Relaxed structures from a DFT study of Sb on Te's site at the perfect screw dislocation in CdTe (F-43m)

They can include metastable forms and reference structures, such as a clean host or a free molecule. Learned potentials proposed many of the starting structures, and made any amorphous part.

The defect in the perfect supercell (Cd288SbTe287, charge -1), relaxed in r2SCAN:
576
Lattice="24.0947 -22.7167 0 24.0947 22.7167 0 0 0 18.5481" pbc="T T T"
Te 24.096 -19.877 0
Cd 26.771 -18.931 0.001
Te 18.738 -16.093 0
Te 26.772 -16.091 0
Cd 21.414 -15.148 0
Cd 29.449 -15.142 0
Te 13.384 -12.306 0
Te 21.416 -12.307 0
Te 29.449 -12.304 0.001
Cd 16.061 -11.362 0
Cd 24.094 -11.36 0
Cd 32.129 -11.351 -0.002
Te 16.061 -8.521 0
Te 24.094 -8.52 0
Te 32.129 -8.516 0
Cd 10.706 -7.574 0
Cd 18.739 -7.576 0
Cd 26.774 -7.573 -0.001
Te 10.708 -4.734 0
Te 18.738 -4.736 0
Te 26.769 -4.733 -0.001
Te 34.798 -4.721 0.018
Cd 5.353 -3.786 0
Cd 13.385 -3.787 0
Cd 21.417 -3.789 -0.001
Te 5.354 -0.946 0
Te 13.385 -0.948 0
Te 21.417 -0.95 -0.001
Te 29.451 -0.948 -0.001
Te 37.466 -0.947 0.019
Te 45.516 -0.947 -0.002
Cd 8.03 0 0
Cd 16.063 -0.001 0
Cd 24.096 -0.001 -0.001
Te 8.031 2.839 0
Te 16.062 2.837 0
Te 24.093 2.839 -0.001
Te 32.126 2.835 -0.001
Te 40.155 2.834 0
Cd 10.708 3.787 0
Cd 18.74 3.785 0
Cd 26.772 3.785 -0.001
Cd 42.827 3.779 -0.002
Te 10.708 6.623 0
Te 18.74 6.62 0
Te 26.769 6.625 -0.001
Te 34.8 6.626 -0.001
Cd 13.386 7.576 0.001
Cd 21.413 7.578 -0.001
Cd 29.447 7.571 -0.001
Cd 37.479 7.567 -0.001
Te 13.386 10.406 -0.002
Te 29.446 10.412 -0.001
Cd 16.067 11.359 0.009
Cd 24.086 11.363 -0.001
Cd 32.122 11.359 -0.001
Te 32.123 14.199 -0.001
Cd 26.762 15.145 -0.001
Cd 18.711 15.163 0.003
Te 26.774 17.985 0
Cd 21.417 18.925 0.009
Cd 24.089 22.714 0.001
Cd 22.748 -18.938 2.317
Te 22.754 -16.095 2.318
Te 30.789 -16.089 2.319
Cd 17.399 -15.149 2.318
Cd 25.43 -15.147 2.318
Te 17.4 -12.307 2.319
Te 25.432 -12.307 2.319
Te 33.468 -12.301 2.317
Cd 20.077 -11.362 2.319
Cd 28.11 -11.358 2.318
Cd 36.148 -11.341 2.311
Te 12.045 -8.52 2.318
Te 20.077 -8.521 2.319
Te 28.109 -8.52 2.319
Te 36.147 -8.509 2.309
Cd 14.723 -7.575 2.318
Cd 22.756 -7.575 2.318
Cd 30.792 -7.572 2.314
Cd 38.834 -7.554 2.298
Te 6.694 -4.732 2.318
Te 14.723 -4.735 2.318
Te 22.753 -4.736 2.318
Te 30.771 -4.733 2.325
Te 38.802 -4.723 2.325
Cd 9.369 -3.786 2.318
Cd 17.401 -3.788 2.318
Cd 25.432 -3.788 2.317
Cd 33.454 -3.791 2.314
Cd 41.481 -3.809 2.298
Te 41.487 -0.957 2.309
Te 1.341 -0.946 2.32
Te 9.37 -0.947 2.319
Te 17.401 -0.949 2.318
Te 25.432 -0.948 2.317
Te 33.46 -0.945 2.323
Cd 4.014 0.001 2.319
Cd 12.047 0 2.319
Cd 20.079 -0.002 2.318
Cd 28.113 -0.003 2.315
Cd 36.141 0.009 2.315
Cd 44.157 -0.014 2.311
Te 4.017 2.841 2.319
Te 12.047 2.838 2.319
Te 20.079 2.836 2.318
Te 28.109 2.839 2.317
Te 44.169 2.833 2.317
Te 36.134 2.853 2.324
Cd 6.693 3.789 2.319
Cd 14.725 3.787 2.319
Cd 22.755 3.787 2.317
Cd 30.789 3.783 2.315
Cd 38.818 3.779 2.314
Te 14.724 6.622 2.32
Te 22.754 6.625 2.317
Te 30.785 6.625 2.317
Te 38.817 6.624 2.319
Cd 9.373 7.58 2.317
Cd 17.404 7.567 2.322
Cd 25.43 7.574 2.317
Cd 33.462 7.572 2.316
Te 17.405 10.399 2.326
Te 25.429 10.413 2.317
Te 33.462 10.413 2.317
Cd 20.075 11.365 2.319
Cd 28.105 11.359 2.317
Cd 36.14 11.356 2.318
Te 20.075 14.199 2.315
Te 28.107 14.199 2.317
Cd 22.746 15.145 2.319
Cd 30.783 15.145 2.317
Te 22.768 17.983 2.326
Cd 25.438 18.93 2.322
Te 24.092 -19.879 4.636
Cd 26.768 -18.932 4.637
Te 18.737 -16.097 4.637
Te 26.772 -16.092 4.637
Cd 21.413 -15.151 4.637
Cd 29.449 -15.142 4.637
Te 13.383 -12.306 4.637
Te 21.416 -12.309 4.637
Te 29.451 -12.303 4.637
Cd 16.061 -11.363 4.637
Cd 24.093 -11.362 4.637
Cd 32.131 -11.352 4.635
Te 16.061 -8.521 4.637
Te 24.093 -8.522 4.637
Te 32.129 -8.514 4.636
Cd 10.706 -7.573 4.636
Cd 18.739 -7.576 4.637
Cd 26.773 -7.574 4.637
Cd 34.814 -7.566 4.627
Te 10.71 -4.733 4.636
Te 18.737 -4.736 4.636
Te 26.761 -4.734 4.639
Te 34.797 -4.727 4.638
Te 42.831 -4.732 4.633
Cd 5.356 -3.785 4.638
Cd 13.386 -3.787 4.637
Cd 21.415 -3.79 4.635
Cd 29.44 -3.786 4.64
Cd 37.484 -3.791 4.636
Te 21.417 -0.95 4.636
Te 5.356 -0.945 4.638
Te 13.386 -0.948 4.637
Te 29.443 -0.945 4.638
Te 37.472 -0.945 4.638
Te 45.506 -0.949 4.634
Cd 8.031 0.002 4.637
Cd 16.064 -0.001 4.637
Cd 24.095 -0.001 4.635
Cd 32.125 -0.001 4.636
Cd 40.154 -0.016 4.627
Te 8.033 2.841 4.637
Te 16.063 2.837 4.638
Te 24.093 2.838 4.636
Te 32.12 2.842 4.638
Te 40.153 2.832 4.636
Cd 10.71 3.791 4.637
Cd 18.742 3.783 4.638
Cd 26.771 3.786 4.635
Cd 34.798 3.791 4.64
Cd 42.828 3.775 4.635
Te 10.71 6.628 4.637
Te 18.742 6.619 4.64
Te 26.769 6.626 4.635
Te 34.798 6.633 4.639
Cd 13.388 7.581 4.636
Cd 21.417 7.574 4.637
Cd 29.447 7.572 4.635
Cd 37.479 7.568 4.637
Te 13.385 10.416 4.635
Te 21.417 10.411 4.637
Te 29.446 10.413 4.635
Cd 16.065 11.366 4.635
Cd 24.091 11.359 4.638
Cd 32.122 11.36 4.635
Te 16.06 14.199 4.633
Te 24.094 14.197 4.637
Te 32.124 14.2 4.636
Cd 18.736 15.146 4.635
Cd 26.768 15.144 4.637
Te 26.778 17.984 4.641
Cd 21.409 18.925 4.635
Cd 24.085 22.712 4.636
Cd 22.75 -18.937 6.955
Te 22.754 -16.095 6.955
Te 30.789 -16.089 6.955
Cd 17.398 -15.152 6.955
Cd 25.431 -15.147 6.955
Te 17.399 -12.31 6.955
Te 25.433 -12.307 6.955
Te 33.467 -12.301 6.955
Cd 12.045 -11.36 6.955
Cd 20.076 -11.364 6.955
Cd 28.112 -11.357 6.955
Cd 36.147 -11.348 6.955
Te 12.045 -8.519 6.955
Te 20.076 -8.523 6.955
Te 28.111 -8.518 6.955
Te 36.141 -8.512 6.955
Cd 14.723 -7.575 6.955
Cd 22.754 -7.577 6.955
Cd 30.794 -7.57 6.955
Cd 38.825 -7.571 6.955
Te 6.698 -4.732 6.955
Te 14.724 -4.735 6.955
Te 22.748 -4.737 6.955
Te 30.78 -4.731 6.955
Te 38.818 -4.733 6.955
Cd 9.372 -3.785 6.955
Cd 17.401 -3.789 6.955
Cd 25.425 -3.787 6.955
Cd 33.464 -3.788 6.955
Cd 41.496 -3.794 6.955
Te 41.489 -0.95 6.955
Te 1.336 -0.947 6.955
Te 9.372 -0.945 6.955
Te 17.402 -0.95 6.955
Te 25.428 -0.947 6.955
Te 33.459 -0.944 6.955
Cd 4.011 0 6.955
Cd 12.048 0.003 6.955
Cd 20.08 -0.005 6.955
Cd 28.107 0.001 6.955
Cd 36.142 -0.002 6.955
Cd 44.164 -0.01 6.955
Te 4.015 2.84 6.955
Te 12.048 2.841 6.955
Te 20.081 2.833 6.955
Te 28.105 2.841 6.955
Te 36.135 2.843 6.955
Te 44.169 2.834 6.955
Cd 6.691 3.789 6.955
Cd 14.726 3.791 6.955
Cd 22.757 3.785 6.955
Cd 30.784 3.787 6.955
Cd 38.817 3.776 6.955
Te 14.724 6.628 6.955
Te 22.756 6.624 6.955
Te 30.783 6.629 6.955
Te 38.816 6.621 6.955
Cd 9.372 7.579 6.955
Cd 17.402 7.576 6.955
Cd 25.433 7.572 6.955
Cd 33.459 7.578 6.955
Te 17.401 10.411 6.955
Te 25.433 10.411 6.955
Te 33.46 10.418 6.955
Cd 20.076 11.362 6.955
Cd 28.108 11.358 6.955
Te 20.077 14.198 6.955
Te 28.11 14.197 6.955
Cd 22.751 15.145 6.955
Cd 30.785 15.145 6.955
Te 22.755 17.984 6.955
Cd 25.428 18.929 6.955
Te 24.092 -19.879 9.274
Cd 26.768 -18.932 9.274
Te 18.737 -16.097 9.274
Te 26.772 -16.092 9.274
Cd 21.413 -15.151 9.274
Cd 29.449 -15.142 9.274
Te 13.383 -12.306 9.274
Te 21.416 -12.309 9.274
Te 29.451 -12.303 9.274
Cd 16.061 -11.363 9.274
Cd 24.093 -11.362 9.274
Cd 32.131 -11.352 9.276
Te 16.061 -8.521 9.274
Te 24.093 -8.522 9.274
Te 32.129 -8.514 9.275
Cd 10.706 -7.573 9.274
Cd 18.739 -7.576 9.274
Cd 26.773 -7.574 9.274
Cd 34.814 -7.566 9.284
Te 10.71 -4.733 9.274
Te 18.737 -4.736 9.274
Te 26.761 -4.734 9.272
Te 34.797 -4.727 9.273
Te 42.831 -4.732 9.278
Cd 5.356 -3.785 9.272
Cd 13.386 -3.787 9.274
Cd 21.415 -3.79 9.275
Cd 29.44 -3.786 9.271
Cd 37.484 -3.791 9.274
Te 21.417 -0.95 9.275
Te 5.356 -0.945 9.273
Te 13.386 -0.948 9.274
Te 29.443 -0.945 9.272
Te 37.472 -0.945 9.273
Te 45.506 -0.949 9.276
Cd 8.031 0.002 9.273
Cd 16.064 -0.001 9.274
Cd 24.095 -0.001 9.276
Cd 32.125 -0.001 9.275
Cd 40.154 -0.016 9.284
Te 8.033 2.841 9.273
Te 16.063 2.837 9.273
Te 24.093 2.838 9.275
Te 32.12 2.842 9.273
Te 40.153 2.832 9.275
Cd 10.71 3.791 9.274
Cd 18.742 3.783 9.272
Cd 26.771 3.786 9.276
Cd 34.798 3.791 9.271
Cd 42.828 3.775 9.276
Te 10.71 6.628 9.274
Te 18.742 6.619 9.27
Te 26.769 6.626 9.276
Te 34.798 6.633 9.272
Cd 13.388 7.581 9.275
Cd 21.417 7.574 9.274
Cd 29.447 7.572 9.276
Cd 37.479 7.568 9.274
Te 13.385 10.416 9.276
Te 21.417 10.411 9.274
Te 29.446 10.413 9.275
Cd 16.065 11.366 9.275
Cd 24.091 11.359 9.273
Cd 32.122 11.36 9.276
Te 16.06 14.199 9.278
Te 24.094 14.197 9.274
Te 32.124 14.2 9.275
Cd 18.736 15.146 9.276
Cd 26.768 15.144 9.274
Te 26.778 17.984 9.27
Cd 21.409 18.925 9.275
Cd 24.085 22.712 9.275
Cd 22.748 -18.938 11.594
Te 22.754 -16.095 11.592
Te 30.789 -16.089 11.592
Cd 17.399 -15.149 11.592
Cd 25.43 -15.147 11.592
Te 17.4 -12.307 11.592
Te 25.432 -12.307 11.592
Te 33.468 -12.301 11.594
Cd 20.077 -11.362 11.592
Cd 28.11 -11.358 11.592
Cd 36.148 -11.341 11.599
Te 12.045 -8.52 11.593
Te 20.077 -8.522 11.592
Te 28.109 -8.52 11.592
Te 36.147 -8.509 11.602
Cd 14.723 -7.575 11.592
Cd 22.756 -7.575 11.592
Cd 30.792 -7.572 11.596
Cd 38.834 -7.554 11.613
Te 6.694 -4.732 11.592
Te 14.723 -4.735 11.593
Te 22.753 -4.736 11.593
Te 30.771 -4.733 11.586
Te 38.802 -4.723 11.585
Cd 9.369 -3.786 11.592
Cd 17.401 -3.788 11.593
Cd 25.432 -3.788 11.594
Cd 33.454 -3.791 11.597
Cd 41.482 -3.809 11.613
Te 41.487 -0.957 11.602
Te 1.341 -0.946 11.591
Te 9.37 -0.947 11.592
Te 17.401 -0.949 11.592
Te 25.432 -0.948 11.593
Te 33.46 -0.945 11.587
Cd 4.014 0.001 11.591
Cd 12.047 0 11.592
Cd 20.079 -0.002 11.593
Cd 28.113 -0.003 11.596
Cd 36.141 0.009 11.595
Cd 44.157 -0.014 11.6
Te 4.017 2.841 11.591
Te 12.047 2.838 11.591
Te 20.079 2.836 11.593
Te 28.109 2.839 11.594
Te 44.169 2.833 11.594
Te 36.134 2.853 11.586
Cd 6.693 3.789 11.592
Cd 14.725 3.787 11.592
Cd 22.755 3.787 11.594
Cd 30.789 3.783 11.596
Cd 38.818 3.779 11.597
Te 14.724 6.622 11.591
Te 22.754 6.625 11.594
Te 30.785 6.625 11.594
Te 38.817 6.624 11.592
Cd 9.373 7.58 11.593
Cd 17.404 7.567 11.589
Cd 25.43 7.574 11.594
Cd 33.462 7.572 11.595
Te 17.405 10.399 11.585
Te 25.429 10.413 11.594
Te 33.462 10.413 11.593
Cd 20.075 11.365 11.592
Cd 28.105 11.359 11.594
Cd 36.14 11.356 11.593
Te 20.075 14.199 11.596
Te 28.107 14.199 11.594
Cd 22.746 15.144 11.592
Cd 30.782 15.145 11.593
Te 22.769 17.983 11.585
Cd 25.438 18.93 11.589
Te 24.096 -19.877 13.91
Cd 26.771 -18.931 13.91
Te 18.738 -16.093 13.91
Te 26.772 -16.091 13.91
Cd 21.414 -15.148 13.911
Cd 29.449 -15.142 13.91
Te 13.384 -12.306 13.911
Te 21.416 -12.307 13.911
Te 29.449 -12.304 13.91
Cd 16.061 -11.362 13.911
Cd 24.094 -11.36 13.911
Cd 32.129 -11.35 13.912
Te 16.061 -8.521 13.911
Te 24.094 -8.52 13.911
Te 32.129 -8.516 13.911
Cd 10.706 -7.574 13.911
Cd 18.739 -7.576 13.911
Cd 26.774 -7.573 13.911
Cd 34.816 -7.552 13.934
Te 10.708 -4.734 13.911
Te 18.738 -4.736 13.911
Te 26.769 -4.733 13.911
Te 34.798 -4.721 13.893
Te 42.853 -4.723 13.918
Cd 5.353 -3.786 13.911
Cd 13.385 -3.787 13.911
Cd 21.417 -3.789 13.911
Cd 29.453 -3.79 13.915
Te 5.354 -0.946 13.911
Te 13.385 -0.948 13.911
Te 21.417 -0.95 13.911
Te 29.451 -0.948 13.911
Te 37.466 -0.947 13.892
Te 45.516 -0.947 13.912
Cd 8.03 0 13.911
Cd 16.063 -0.001 13.911
Cd 24.096 -0.001 13.912
Cd 32.139 -0.011 13.917
Cd 40.141 -0.02 13.934
Te 8.031 2.839 13.91
Te 16.062 2.837 13.911
Te 24.093 2.839 13.912
Te 32.126 2.835 13.911
Te 40.155 2.834 13.911
Cd 10.708 3.787 13.91
Cd 18.74 3.785 13.911
Cd 26.772 3.785 13.912
Cd 34.806 3.782 13.915
Cd 42.827 3.779 13.912
Te 10.708 6.623 13.911
Te 18.74 6.621 13.911
Te 26.769 6.625 13.912
Te 34.8 6.626 13.911
Cd 13.386 7.576 13.91
Cd 21.413 7.578 13.911
Cd 29.447 7.571 13.912
Cd 37.479 7.567 13.911
Te 13.386 10.406 13.912
Te 21.412 10.414 13.913
Te 29.446 10.412 13.912
Cd 16.067 11.358 13.902
Cd 24.086 11.363 13.912
Cd 32.122 11.359 13.911
Te 16.057 14.176 13.918
Te 24.088 14.201 13.913
Te 32.123 14.199 13.911
Cd 26.762 15.145 13.911
Cd 18.711 15.163 13.908
Te 26.774 17.985 13.911
Cd 21.417 18.925 13.902
Cd 24.089 22.714 13.91
Cd 37.531 -3.822 14.001
Cd 22.759 -18.927 16.229
Te 22.758 -16.086 16.229
Te 30.783 -16.096 16.229
Cd 17.399 -15.15 16.229
Cd 25.435 -15.142 16.229
Te 17.4 -12.307 16.229
Te 25.434 -12.303 16.229
Te 33.455 -12.316 16.229
Cd 20.078 -11.362 16.229
Cd 28.113 -11.356 16.229
Cd 36.132 -11.356 16.23
Te 12.045 -8.52 16.229
Te 20.078 -8.521 16.229
Te 28.111 -8.518 16.229
Te 36.149 -8.539 16.23
Cd 14.723 -7.575 16.229
Cd 22.756 -7.575 16.229
Cd 30.794 -7.57 16.229
Cd 38.819 -7.462 16.229
Te 6.694 -4.732 16.229
Te 14.723 -4.735 16.229
Te 22.754 -4.735 16.229
Te 30.79 -4.731 16.229
Sb 38.819 -4.732 16.229
Cd 9.369 -3.786 16.229
Cd 17.401 -3.788 16.229
Cd 25.433 -3.788 16.229
Cd 33.489 -3.807 16.23
Cd 41.393 -3.823 16.229
Te 33.475 -0.955 16.23
Te 1.339 -0.947 16.229
Te 9.37 -0.947 16.229
Te 17.401 -0.949 16.229
Te 25.434 -0.948 16.229
Te 41.517 -0.947 16.23
Cd 4.011 -0.002 16.229
Cd 12.047 0 16.229
Cd 20.079 -0.002 16.229
Cd 28.116 -0.004 16.229
Cd 36.168 -0.018 16.23
Cd 44.168 0.007 16.229
Te 4.014 2.838 16.229
Te 12.047 2.838 16.229
Te 20.079 2.836 16.229
Te 28.11 2.838 16.229
Te 36.14 2.835 16.229
Te 44.18 2.851 16.229
Cd 6.69 3.784 16.229
Cd 14.724 3.788 16.229
Cd 22.755 3.788 16.229
Cd 30.791 3.781 16.23
Cd 38.818 3.778 16.23
Te 14.724 6.622 16.229
Te 22.753 6.626 16.229
Te 30.786 6.624 16.229
Te 38.817 6.624 16.229
Cd 9.366 7.568 16.229
Cd 17.401 7.574 16.229
Cd 25.429 7.574 16.229
Cd 33.463 7.571 16.229
Te 17.398 10.405 16.23
Te 25.429 10.413 16.229
Te 33.462 10.413 16.229
Cd 20.066 11.374 16.23
Cd 28.104 11.359 16.229
Cd 36.14 11.356 16.229
Te 20.064 14.207 16.229
Te 28.107 14.199 16.229
Cd 22.734 15.149 16.229
Cd 30.782 15.145 16.229
Te 22.759 17.988 16.23
Cd 25.428 18.929 16.23
Cd 34.815 -7.552 18.525
Te 42.852 -4.722 18.541
Cd 29.453 -3.79 18.544
Cd 37.531 -3.822 18.457
Cd 32.139 -0.011 18.541
Cd 40.141 -0.02 18.525
Cd 34.806 3.782 18.544
Te 21.412 10.414 18.546
Te 16.057 14.176 18.541
Te 24.088 14.201 18.546
